Relaxed structures from a DFT study of Si substituting for W at the coincidence interface of tetragonal WSi2(110) with N-terminated TiN(111)

They can include metastable forms and reference structures, such as a clean host or a free molecule. Learned potentials proposed many of the starting structures, and made any amorphous part.

A slab (N36Si52Ti27W26), relaxed in r2SCAN with the first 30 atoms held:
141
Lattice="9.0291 0 0 4.4596 7.8509 0 0 0 35.81" pbc="T T F"
Ti 9.008 3.496 12.332
Ti 1.488 0.871 12.423
Ti 7.527 0.857 12.367
Ti 6.018 3.502 12.382
Ti 4.458 6.132 12.35
Ti 7.488 6.1 12.364
Ti 10.525 6.139 12.375
Ti 4.536 0.872 12.461
Ti 3.003 3.52 12.505
N 0.054 0.028 13.44
N 6.02 0.035 13.446
N 10.409 2.684 13.41
N 3.004 5.223 13.431
N 7.472 7.735 13.411
N 4.603 2.68 13.467
N 8.992 5.24 13.517
N 7.53 2.649 13.585
N 6.009 5.255 13.58
Si 9.947 2.996 15.145
W 7.517 4.397 15.073
Si 7.518 1.8 15.235
Si 5.136 3.008 15.206
Si 5.261 5.669 15.233
Si 9.708 5.662 15.187
Si 7.502 7.181 15.15
W 0.703 0.423 15.442
W 5.338 0.416 15.47
W 2.986 4.462 15.484
Si 2.984 1.752 15.637
Si 12.005 7.001 15.594
N 0.004 0.006 6.504
N 3.015 0.007 6.503
N 6.024 0.007 6.506
N 1.492 2.624 6.503
N 4.502 2.624 6.509
N 7.509 2.622 6.502
N 2.978 5.24 6.507
N 5.986 5.24 6.502
N 8.998 5.241 6.5
Ti 6.004 1.747 7.249
Ti 9.017 1.748 7.241
Ti 4.481 4.364 7.25
Ti 7.492 4.364 7.228
Ti 10.503 4.364 7.243
Ti 5.969 6.983 7.241
Ti 8.979 6.983 7.241
Ti 11.989 6.981 7.25
Ti 2.997 1.747 7.251
N 1.523 0.889 8.785
N 4.514 0.888 8.792
N 7.529 0.887 8.778
N 2.999 3.493 8.793
N 6.004 3.5 8.792
N 9.022 3.501 8.787
N 4.487 6.113 8.779
N 7.495 6.121 8.787
N 10.5 6.115 8.782
Ti 0.012 0.014 9.908
Ti 3.028 0.015 9.899
Ti 6.038 0.016 9.918
Ti 1.509 2.629 9.9
Ti 4.509 2.627 9.926
Ti 7.52 2.622 9.881
Ti 2.988 5.246 9.92
Ti 5.99 5.25 9.879
Ti 9.018 5.255 9.875
N 6.025 1.76 11.137
N 9.027 1.759 11.118
N 4.503 4.373 11.138
N 7.501 4.371 11.124
N 10.514 4.376 11.126
N 5.984 6.986 11.118
N 8.995 6.986 11.127
N 3.016 1.759 11.155
N 12.002 6.991 11.154
Si 8.592 5.019 17.494
Si 6.385 1.121 17.64
W 8.628 2.422 17.62
Si 6.395 3.74 17.559
Si 10.87 3.749 17.635
Si 4.115 5.027 17.645
W 6.354 6.334 17.622
Si 8.614 7.628 17.632
Si 1.859 1.1 17.708
W 4.139 2.427 17.693
W 10.855 6.338 17.701
Si 13.128 7.66 17.678
W 0.749 0.456 19.925
W 5.263 0.46 19.928
Si 3.015 1.774 19.916
Si 7.525 1.777 19.886
Si 5.251 3.074 19.917
Si 9.744 3.073 19.896
W 2.981 4.377 19.925
W 7.497 4.382 19.898
Si 5.248 5.696 19.884
Si 9.741 5.689 19.906
Si 7.471 6.986 19.893
Si 11.971 6.988 19.91
Si 1.871 1.109 22.171
Si 6.38 1.107 22.193
W 4.128 2.425 22.186
W 8.632 2.425 22.183
Si 6.384 3.734 22.157
Si 10.896 3.734 22.181
Si 4.099 5.035 22.162
Si 8.609 5.034 22.172
W 6.359 6.343 22.18
W 10.866 6.345 22.189
Si 8.613 7.663 22.184
Si 13.113 7.656 22.18
W 0.736 0.458 24.416
Si 3 1.75 24.439
Si 5.247 3.075 24.446
Si 9.757 3.06 24.427
Si 5.221 5.692 24.431
Si 7.477 7.008 24.449
W 5.271 0.46 24.476
Si 7.506 1.766 24.485
W 2.987 4.376 24.454
W 7.503 4.374 24.461
Si 9.774 5.706 24.465
Si 11.986 7.001 24.47
Si 10.946 3.558 26.641
Si 8.559 5.141 26.582
W 6.317 6.382 26.596
Si 1.817 1.069 26.713
W 4.116 2.42 26.674
W 8.676 2.43 26.671
Si 6.3 3.797 26.733
W 10.848 6.292 26.742
Si 13.137 7.706 26.727
Si 4.119 5.162 26.811
Si 6.427 1.06 26.863
Si 8.518 7.734 26.868
W 9.82 4.49 28.555
W 3.402 3.786 28.678
Si 7.561 5.788 28.706
Si 7.465 3.15 28.754
Si 9.669 7.149 28.897
Si 5.233 1.874 29.028
